Relaxed surfaces of TlCuF3 (I4/mcm)

Miller indices refer to the conventional cell with roughly a = 6.1 Å, c = 7.9 Å. A slab's termination, or an adsorbate's site, needn't be the most stable one. Unless it was free, the lattice is the bulk crystal's, which may come from another functional.

A (100) slab (8 Cu, 24 F and 8 Tl atoms), relaxed in r2SCAN:
40
Lattice="6.0638 0 0 0 7.8281 0 0 0 26.153" pbc="T T F"
F 4.486 0 7.412
F 1.578 3.914 7.412
Tl 0 1.957 8.421
Tl 0 5.871 8.421
Cu 3.11 0 8.609
F 3.032 1.957 8.591
Cu 2.954 3.914 8.608
F 3.032 5.871 8.591
F 1.621 0 9.759
F 4.443 3.914 9.759
F 4.707 0 10.28
F 1.358 3.914 10.28
F 0 1.957 11.541
F 0 5.871 11.541
Cu 0.004 0 11.563
Tl 3.032 1.957 11.56
Cu 6.061 3.914 11.563
Tl 3.032 5.871 11.56
F 1.362 0 12.861
F 4.702 3.914 12.86
F 4.394 0 13.292
F 1.67 3.914 13.293
Cu 3.035 0 14.59
Tl 0.001 1.957 14.593
F 3.032 1.957 14.612
Cu 3.029 3.914 14.59
Tl 0.001 5.871 14.593
F 3.032 5.871 14.612
F 1.675 0 15.873
F 4.39 3.914 15.873
F 4.653 0 16.394
F 1.411 3.914 16.394
Cu 0.078 0 17.544
Cu 5.985 3.914 17.544
F 0 1.957 17.562
F 0 5.871 17.562
Tl 3.032 1.957 17.732
Tl 3.032 5.871 17.732
F 1.454 0 18.741
F 4.61 3.914 18.741

A (102) slab (16 Cu, 48 F and 16 Tl atoms), relaxed in r2SCAN:
80
Lattice="6.0638 0 0 0 14.4346 0 0 0 27.3508" pbc="T T F"
F 4.381 5.139 7.32
F 1.685 12.356 7.317
Tl 2.621 0.435 7.74
Tl 3.447 7.652 7.738
F 0.077 0.522 8.085
F 5.99 7.74 8.084
Cu 3.309 4.031 8.26
Cu 2.757 11.249 8.257
F 1.853 2.995 8.676
F 4.211 10.212 8.673
F 4.64 2.674 8.775
F 1.423 9.895 8.779
Tl 0.075 5.375 9.429
Tl 5.99 12.592 9.429
F 2.876 5.504 9.506
F 3.186 12.719 9.507
Cu 0.004 1.654 9.56
Cu 6.061 8.872 9.56
F 1.42 0.602 10.324
F 4.643 7.819 10.322
F 4.418 0.333 10.605
F 1.645 7.551 10.605
F 6.057 2.785 11.14
F 0.005 10.001 11.141
Cu 2.999 6.414 11.229
Cu 3.065 13.631 11.229
Tl 3.026 2.704 11.301
Tl 3.038 9.922 11.3
F 4.364 5.27 11.823
F 1.699 12.487 11.824
F 1.319 4.969 12.082
F 4.744 12.187 12.083
Cu 6.052 3.849 12.78
Cu 0.011 11.066 12.781
Tl 0.027 0.205 12.865
F 3.018 0.19 12.921
F 3.046 7.408 12.92
Tl 6.036 7.423 12.865
F 4.764 2.708 13.536
F 1.3 9.925 13.536
F 1.732 2.386 13.814
F 4.332 9.604 13.814
F 6.05 4.904 14.43
F 0.014 12.121 14.431
Tl 3.059 4.889 14.485
Tl 3.005 12.105 14.486
Cu 3.021 1.245 14.57
Cu 3.043 8.463 14.57
F 4.351 0.124 15.269
F 1.713 7.342 15.268
F 4.731 7.041 15.527
F 1.332 14.259 15.528
Tl 6.058 2.39 16.05
Cu 0.033 5.897 16.122
Tl 0.006 9.606 16.051
Cu 6.031 13.114 16.122
F 3.025 2.309 16.211
F 3.037 9.527 16.21
F 1.387 4.761 16.746
F 4.677 11.977 16.746
F 4.452 4.492 17.026
F 1.611 11.71 17.029
Cu 3.035 3.44 17.791
F 0.154 6.809 17.844
Cu 3.029 10.657 17.791
F 5.908 14.025 17.845
Tl 2.958 6.937 17.922
Tl 3.107 14.154 17.922
F 1.608 2.419 18.576
F 4.455 9.633 18.572
F 4.885 2.099 18.675
F 1.18 9.317 18.678
Cu 0.277 1.063 19.091
Cu 5.789 8.28 19.094
F 3.109 4.572 19.266
F 2.958 11.788 19.267
Tl 5.653 4.659 19.61
Tl 0.415 11.877 19.613
F 4.717 7.172 20.034
F 1.349 14.389 20.031

A (112) slab (16 Cu, 48 F and 16 Tl atoms), relaxed in r2SCAN:
80
Lattice="8.5755 0 0 0 11.6111 0 0 0 25.963" pbc="T T F"
F 2.144 2.464 7.486
F 6.432 5.346 7.532
F 2.144 8.27 7.486
F 6.432 11.152 7.532
Tl 4.341 3.929 8.471
Tl 8.522 3.929 8.471
Tl 4.341 9.735 8.471
Tl 8.523 9.735 8.471
Cu 6.432 0.931 8.74
F 4.497 1.026 8.722
F 8.367 1.026 8.722
Cu 2.144 1.142 8.686
Cu 6.432 6.736 8.74
F 4.497 6.831 8.722
F 8.367 6.831 8.722
Cu 2.144 6.948 8.686
F 2.144 5.379 9.631
F 2.144 11.184 9.631
F 6.432 2.437 9.97
F 6.432 8.243 9.969
F 2.144 2.335 10.254
F 2.144 8.141 10.254
F 6.432 5.118 10.359
F 6.432 10.924 10.358
Tl 0.011 0.798 11.535
Tl 4.277 0.798 11.535
Cu 2.144 3.737 11.545
Cu 6.432 3.669 11.526
F 0.259 3.751 11.494
F 4.029 3.751 11.494
Tl 0.011 6.603 11.535
Tl 4.277 6.603 11.535
Cu 2.144 9.542 11.545
Cu 6.432 9.475 11.526
F 0.259 9.557 11.494
F 4.029 9.557 11.494
F 6.432 2.225 12.714
F 6.432 8.03 12.714
F 2.144 5.106 12.911
F 2.144 10.912 12.911
F 6.432 4.921 13.052
F 6.432 10.727 13.052
F 2.144 1.997 13.249
F 2.144 7.802 13.249
Cu 6.432 0.485 14.418
Cu 2.144 0.553 14.437
Tl 4.298 3.424 14.428
Tl 8.565 3.424 14.428
Cu 6.432 6.291 14.418
Cu 2.144 6.358 14.437
Tl 4.298 9.229 14.428
Tl 8.565 9.229 14.428
F 4.547 0.471 14.469
F 8.317 0.471 14.469
F 4.547 6.276 14.469
F 8.317 6.276 14.469
F 2.144 4.909 15.605
F 2.144 10.715 15.604
F 6.432 1.886 15.709
F 6.432 7.692 15.709
F 2.144 1.784 15.993
F 2.144 7.59 15.994
F 6.432 4.648 16.332
F 6.432 10.454 16.332
F 0.209 3.196 17.241
F 4.079 3.196 17.241
Cu 2.144 3.291 17.223
F 0.209 9.002 17.241
F 4.079 9.002 17.241
Cu 2.144 9.096 17.223
Cu 6.432 3.079 17.277
Cu 6.432 8.885 17.277
Tl 0.053 0.292 17.492
Tl 4.235 0.292 17.492
Tl 0.053 6.098 17.492
Tl 4.235 6.098 17.492
F 2.144 4.681 18.431
F 2.144 10.487 18.431
F 6.432 1.757 18.477
F 6.432 7.563 18.477

A (110) slab (12 Cu, 36 F and 12 Tl atoms), relaxed in r2SCAN:
60
Lattice="7.8281 0 0 0 8.5755 0 0 0 27.2633" pbc="T T F"
Tl 1.957 0 7.449
Tl 5.871 4.288 7.449
F 0 2.144 7.513
F 3.914 6.432 7.513
F 3.843 0.275 9.329
Cu 0 2.144 9.329
F 3.985 4.013 9.329
F 7.757 4.563 9.329
Cu 3.914 6.432 9.329
F 0.071 8.3 9.329
F 1.985 2.112 9.352
Cu 3.914 2.144 9.438
F 5.843 2.175 9.352
Cu 0 6.432 9.438
F 5.899 6.4 9.352
F 1.929 6.463 9.352
F 0 2.144 11.211
F 3.914 6.432 11.211
Tl 5.871 0 11.424
Tl 1.957 4.288 11.424
Tl 1.957 0 11.528
Tl 5.871 4.288 11.528
F 3.914 2.144 11.751
F 0 6.432 11.751
F 7.811 0.265 13.632
Cu 0 2.144 13.632
F 1.96 2.137 13.632
Cu 3.914 2.144 13.632
F 5.868 2.151 13.632
F 0.017 4.022 13.632
F 3.897 4.553 13.632
Cu 0 6.432 13.632
F 1.954 6.439 13.632
Cu 3.914 6.432 13.632
F 5.874 6.425 13.632
F 3.931 8.31 13.632
F 3.914 2.144 15.512
F 0 6.432 15.512
Tl 1.957 0 15.736
Tl 5.871 4.288 15.736
Tl 5.871 0 15.839
Tl 1.957 4.288 15.839
F 0 2.144 16.052
F 3.914 6.432 16.052
Cu 3.914 2.144 17.825
Cu 0 6.432 17.825
F 3.843 0.275 17.934
Cu 0 2.144 17.935
F 1.985 2.112 17.912
F 5.843 2.175 17.912
F 3.985 4.013 17.934
F 7.757 4.563 17.934
Cu 3.914 6.432 17.935
F 5.899 6.4 17.911
F 1.929 6.463 17.911
F 0.071 8.3 17.934
Tl 1.957 0 19.815
F 0 2.144 19.75
Tl 5.871 4.288 19.815
F 3.914 6.432 19.75

A (103) slab (20 Cu, 60 F and 20 Tl atoms), relaxed in r2SCAN with the first 32 atoms held:
100
Lattice="6.0638 0 0 0 19.8042 0 0 0 26.3843" pbc="T T F"
Cu 0 2.785 11.395
Cu 3.032 12.687 11.395
F 1.329 1.565 11.92
F 4.361 11.467 11.92
Tl 0 6.344 11.994
F 3.032 6.344 11.994
F 0 16.246 11.994
Tl 3.032 16.246 11.994
F 4.361 1.22 12.068
F 1.329 11.123 12.068
Cu 3.032 0 12.593
Cu 0 9.902 12.593
F 4.735 8.682 13.118
F 1.703 18.584 13.118
F 0 3.559 13.192
Tl 3.032 3.559 13.192
Tl 0 13.461 13.192
F 3.032 13.461 13.192
F 1.703 8.338 13.266
F 4.735 18.24 13.266
Cu 3.032 7.117 13.791
Cu 0 17.019 13.791
F 4.361 5.897 14.317
F 1.329 15.799 14.317
Tl 0 0.774 14.391
F 3.032 0.774 14.391
F 0 10.676 14.391
Tl 3.032 10.676 14.391
F 1.329 5.553 14.465
F 4.361 15.455 14.465
Cu 0 4.332 14.99
Cu 3.032 14.234 14.99
F 4.128 11.866 7.347
Tl 0.229 17.135 7.298
F 1.4 2.189 7.361
F 2.992 17.142 7.423
Cu 0.339 0.916 8.069
Cu 3.071 10.628 8.097
Tl 0.5 4.645 8.238
F 4.646 9.326 8.333
Tl 3.241 14.589 8.315
F 1.703 19.299 8.34
F 5.001 19.57 8.306
F 1.558 9.588 8.37
F 3.111 4.744 8.521
F 6.019 14.717 8.468
Cu 5.971 8.235 9.034
Cu 3.102 18.147 8.994
Tl 3.155 2.137 9.485
F 1.229 7.032 9.453
Tl 6.006 11.916 9.456
F 5.98 2.1 9.589
F 4.464 16.976 9.607
F 4.522 6.852 9.684
F 2.839 11.808 9.663
F 1.331 16.669 9.689
Cu 3.131 5.587 10.177
Cu 0.008 15.416 10.225
F 1.718 4.367 10.683
F 4.697 14.189 10.726
F 6.039 9.193 10.827
F 1.72 13.917 10.846
F 3.063 19.035 10.751
F 4.754 4.029 10.886
Tl 2.971 9.023 10.87
Tl 0.002 18.958 10.872
F 4.752 3.103 15.539
Tl 6.003 7.996 15.515
F 1.723 12.99 15.498
Tl 3.034 17.866 15.512
F 3.007 7.826 15.558
F 0.031 17.788 15.633
F 1.665 2.83 15.658
F 4.75 12.652 15.701
Cu 3.04 1.603 16.159
Cu 0.099 11.432 16.207
F 4.363 0.35 16.695
F 5.871 5.211 16.721
F 1.49 10.168 16.701
F 1.432 0.043 16.777
F 2.948 14.919 16.795
Tl 2.974 5.103 16.929
F 4.261 9.988 16.932
Tl 0.123 14.882 16.899
Cu 2.939 8.784 17.35
Cu 0.07 18.676 17.39
F 2.988 2.302 17.917
F 0.079 12.275 17.864
F 4.589 7.431 18.015
F 4.734 17.524 18.044
Tl 0.209 2.431 18.069
F 1.614 7.693 18.051
Tl 3.532 12.375 18.147
F 1.969 17.254 18.078
Cu 0.039 6.391 18.288
Cu 3.371 16.104 18.316
F 1.096 5.154 19.037
F 4.431 14.83 19.024
F 6.024 19.681 18.961
Tl 3.261 19.688 19.086

A (103) slab (20 Cu, 60 F and 20 Tl atoms), relaxed in r2SCAN with the first 32 atoms held:
100
Lattice="6.0638 0 0 0 19.8042 0 0 0 26.3103" pbc="T T F"
Cu 3.032 1.547 11.395
Cu 0 11.449 11.395
F 4.361 0.327 11.92
F 1.329 10.229 11.92
F 0 5.106 11.994
Tl 3.032 5.106 11.994
Tl 0 15.008 11.994
F 3.032 15.008 11.994
F 4.361 9.885 12.068
F 1.329 19.787 12.068
Cu 3.032 8.664 12.593
Cu 0 18.566 12.593
F 1.703 7.444 13.118
F 4.735 17.346 13.118
Tl 0 2.321 13.192
F 3.032 2.321 13.192
F 0 12.223 13.192
Tl 3.032 12.223 13.192
F 4.735 7.1 13.266
F 1.703 17.002 13.266
Cu 0 5.879 13.791
Cu 3.032 15.781 13.791
F 1.329 4.659 14.317
F 4.361 14.561 14.317
Tl 0 9.438 14.391
F 3.032 9.438 14.391
F 0 19.34 14.391
Tl 3.032 19.34 14.391
F 4.361 4.315 14.465
F 1.329 14.217 14.465
Cu 3.032 3.094 14.99
Cu 0 12.996 14.99
Tl 0.262 6.022 7.288
Tl 3.294 15.924 7.288
F 4.371 0.973 7.352
F 2.971 6.055 7.398
F 1.339 10.876 7.352
F 6.004 15.957 7.398
Cu 0.286 9.597 8.046
Cu 3.318 19.499 8.046
Tl 3.3 3.503 8.296
F 4.968 8.422 8.28
Tl 0.269 13.405 8.296
F 1.936 18.324 8.28
F 1.689 8.196 8.359
F 4.721 18.098 8.359
F 6.052 3.598 8.469
F 3.02 13.5 8.469
Cu 3.095 7.034 8.985
Cu 0.063 16.936 8.985
Tl 0.06 0.867 9.472
Tl 3.092 10.769 9.472
F 2.905 0.801 9.619
F 4.446 5.84 9.589
F 5.937 10.703 9.619
F 1.414 15.743 9.589
F 1.328 5.569 9.69
F 4.36 15.471 9.69
Cu 0.019 4.301 10.223
Cu 3.051 14.203 10.223
F 4.72 3.057 10.719
F 3.06 7.911 10.747
F 1.688 12.959 10.719
F 0.028 17.813 10.747
F 1.711 2.785 10.873
Tl 6.055 7.834 10.872
F 4.743 12.687 10.873
Tl 3.023 17.736 10.872
F 1.73 1.855 15.522
Tl 2.98 6.777 15.527
F 4.762 11.757 15.522
Tl 6.011 16.679 15.527
F 6.058 6.614 15.558
F 3.026 16.516 15.558
F 4.728 1.524 15.685
F 1.696 11.426 15.685
Cu 0.083 0.319 16.208
Cu 3.114 10.222 16.208
F 4.499 8.955 16.705
F 1.467 18.857 16.705
F 2.88 3.901 16.751
F 5.912 13.803 16.751
Tl 0.044 3.822 16.899
F 1.221 8.773 16.926
Tl 3.076 13.724 16.899
F 4.253 18.675 16.926
Cu 5.973 7.566 17.334
Cu 2.941 17.468 17.334
F 0.036 1.168 17.861
F 3.068 11.07 17.861
F 1.658 6.17 17.981
F 4.69 16.072 17.981
Tl 3.49 1.326 18.122
F 4.683 6.478 18.09
Tl 0.458 11.228 18.122
F 1.651 16.38 18.09
Cu 3.166 5.142 18.272
Cu 0.134 15.044 18.272
F 4.229 3.891 19.011
F 1.197 13.793 19.011

A (101) slab (12 Cu, 36 F and 12 Tl atoms), relaxed in r2SCAN:
60
Lattice="6.0638 0 0 0 9.9019 0 0 0 28.7814" pbc="T T F"
Tl 2.931 3.406 7.13
F 0.298 3.361 7.415
F 4.263 0.68 7.465
F 1.603 5.644 7.558
Cu 0.137 4.923 8.444
Cu 3.206 9.868 8.715
Tl 6.012 1.601 9.341
F 4.643 4.209 9.268
F 2.866 1.728 9.512
F 1.783 9.051 9.525
Tl 3.01 6.473 9.6
F 6.043 6.498 9.577
F 4.672 8.855 9.714
F 1.68 4.018 9.871
Cu 0.001 8.051 10.729
Cu 2.996 3.125 10.842
F 4.364 2.243 11.769
F 1.311 7.223 11.813
F 6.053 9.58 11.948
Tl 6.018 4.659 11.984
F 1.317 2.062 12.119
F 3.077 4.64 12.054
Tl 2.986 9.578 12.096
F 4.342 7.031 12.196
Cu 6.023 1.247 13.117
Cu 3.012 6.199 13.224
F 4.723 0.422 14.199
F 1.659 5.372 14.229
F 6.017 2.78 14.349
Tl 3 2.775 14.415
F 2.985 7.741 14.432
Tl 6.032 7.746 14.366
F 1.691 0.196 14.582
F 4.691 5.149 14.552
Cu 6.044 4.321 15.557
Cu 2.991 9.273 15.665
F 1.31 3.489 16.585
Tl 6.018 0.942 16.685
F 0.045 5.88 16.728
F 4.348 8.459 16.662
F 3.021 0.941 16.834
Tl 2.986 5.861 16.798
F 4.343 3.297 16.968
F 1.332 8.277 17.013
Cu 6.028 7.396 17.94
Cu 3.033 2.47 18.052
F 4.712 6.503 18.91
F 1.64 1.665 19.067
F 3.012 4.022 19.205
Tl 6.041 4.048 19.181
F 4.815 1.469 19.257
F 5.898 8.793 19.27
Tl 2.981 8.919 19.44
F 1.611 6.312 19.514
Cu 0.174 0.652 20.066
Cu 3.168 5.597 20.337
F 4.635 4.877 21.224
F 1.231 9.84 21.316
F 3.33 7.159 21.367
Tl 5.963 7.115 21.651
